Relaxed structures from a DFT study of the reaction N-H* + WF6 → N-WF5* + HF (first ligand exchange) on AlN(10-10), with one NH2 on each top Al and one H on each top N

They can include metastable forms and reference structures, such as a clean host or a free molecule. Learned potentials proposed many of the starting structures, and made any amorphous part.

A slab (Al48F5H35N60W), relaxed in r2SCAN+rVV10 with the first 72 atoms held:
149
Lattice="10.556 0 0 -4.6852 8.7729 0 0 0 30" pbc="T T F"
H 1.182 0.505 6
H 3.919 1.971 6
H 6.657 3.428 6
H -1.161 4.895 6
H 1.577 6.352 6
H 4.315 7.818 6
H 2.739 0.37 6.476
H 5.476 1.83 6.475
H 8.215 3.294 6.476
H 0.396 4.754 6.476
H 3.135 6.218 6.476
H 5.872 7.679 6.476
N 1.778 0.233 6.77
N 4.515 1.695 6.77
N 7.253 3.156 6.771
N -0.566 4.62 6.77
N 2.173 6.081 6.771
N 4.91 7.544 6.77
H 8.093 1.277 7.665
H 0.274 2.738 7.665
H 3.012 4.201 7.665
H 5.75 5.662 7.665
H -2.068 7.125 7.665
H 0.67 8.586 7.665
Al 1.391 0.721 8.49
Al 4.128 2.183 8.49
Al 6.866 3.645 8.49
Al -0.952 5.107 8.49
Al 1.786 6.569 8.49
Al 4.524 8.031 8.49
N 8.298 0.921 8.607
N 0.48 2.384 8.607
N 3.218 3.846 8.607
N 5.956 5.308 8.607
N -1.863 6.77 8.607
N 0.875 8.232 8.607
N 3.023 0.95 9.423
N 5.761 2.412 9.423
N -2.057 3.875 9.423
N 0.681 5.337 9.423
N 3.418 6.799 9.423
N -4.4 8.261 9.423
Al 6.633 0.752 9.457
Al 9.371 2.214 9.457
Al 1.553 3.676 9.457
Al 4.29 5.138 9.457
Al 7.028 6.6 9.457
Al -0.79 8.062 9.457
Al 0.003 0.001 11.213
N 6.924 0.212 11.232
Al 2.741 1.463 11.213
N -0.894 1.674 11.232
Al 5.479 2.925 11.213
N 1.843 3.136 11.232
Al -2.339 4.387 11.213
N 4.581 4.598 11.232
Al 0.398 5.849 11.213
N -3.237 6.06 11.232
Al 3.136 7.311 11.213
N -0.499 7.522 11.232
Al 5.278 0.001 12.131
N 1.648 0.213 12.116
Al 8.016 1.463 12.131
N 4.386 1.676 12.116
Al 0.198 2.925 12.131
N 7.124 3.138 12.116
Al 2.936 4.387 12.131
N -0.694 4.6 12.116
Al 5.673 5.849 12.131
N 2.043 6.062 12.116
Al -2.145 7.311 12.131
N 4.781 7.524 12.116
Al 1.368 0.734 13.904
N 8.294 0.945 13.917
Al 4.108 2.193 13.905
N 0.475 2.409 13.92
Al 6.845 3.657 13.906
N 3.215 3.867 13.922
Al -0.972 5.118 13.908
N 5.953 5.332 13.922
Al 1.764 6.578 13.907
N -1.866 6.791 13.918
Al 4.502 8.043 13.906
N 0.872 8.253 13.917
Al 6.647 0.732 14.819
N 3.013 0.943 14.797
Al -1.172 2.197 14.818
N 5.754 2.41 14.804
Al 1.57 3.655 14.828
N -2.068 3.874 14.815
Al 4.306 5.115 14.82
N 0.673 5.327 14.808
Al -3.508 6.582 14.818
N 3.413 6.787 14.803
Al -0.774 8.043 14.817
N -4.407 8.252 14.805
Al -0.013 0.037 16.576
N 6.931 0.209 16.597
Al 2.731 1.482 16.575
N -0.893 1.685 16.6
Al 5.464 2.932 16.588
N 1.854 3.14 16.619
Al 8.198 4.409 16.593
N 4.595 4.604 16.623
Al 0.393 5.872 16.586
N -3.233 6.072 16.624
Al 3.113 7.328 16.578
N -0.499 7.519 16.598
N 1.649 0.206 17.422
N 4.402 1.63 17.391
N 7.131 3.116 17.431
N -0.694 4.589 17.434
N 2.061 6.029 17.433
N 4.785 7.515 17.428
Al 8.034 1.433 17.534
Al 0.213 2.905 17.544
Al 5.672 5.865 17.486
Al -2.121 7.327 17.539
Al 0.618 8.737 17.545
Al 2.951 4.368 17.564
H 1.457 0.574 18.365
H 4.23 1.886 18.367
H 6.938 3.285 18.421
H -0.814 4.851 18.413
H 1.82 6.411 18.364
H 4.54 7.899 18.355
N 8.378 0.916 19.243
N 0.973 8.138 19.219
N 0.489 2.425 19.265
N 3.329 3.917 19.298
N -2.038 6.98 19.343
N 6.032 5.624 19.365
H 9.317 1.071 19.591
H 6.96 6.101 19.559
H 1.893 8.337 19.592
H 1.404 2.582 19.665
H 6.098 4.653 19.688
H -1.243 6.491 19.74
H -2.127 7.815 19.919
H 7.732 1.137 19.991
H -0.17 2.654 19.997
F 5.687 2.905 19.989
H 5.332 6.024 19.989
H 0.312 8.313 19.965
F 3.401 1.393 20.111
W 3.89 3.14 20.788
F 4.571 4.666 21.641
F 2.316 3.21 21.769
F 4.719 2.051 22.154
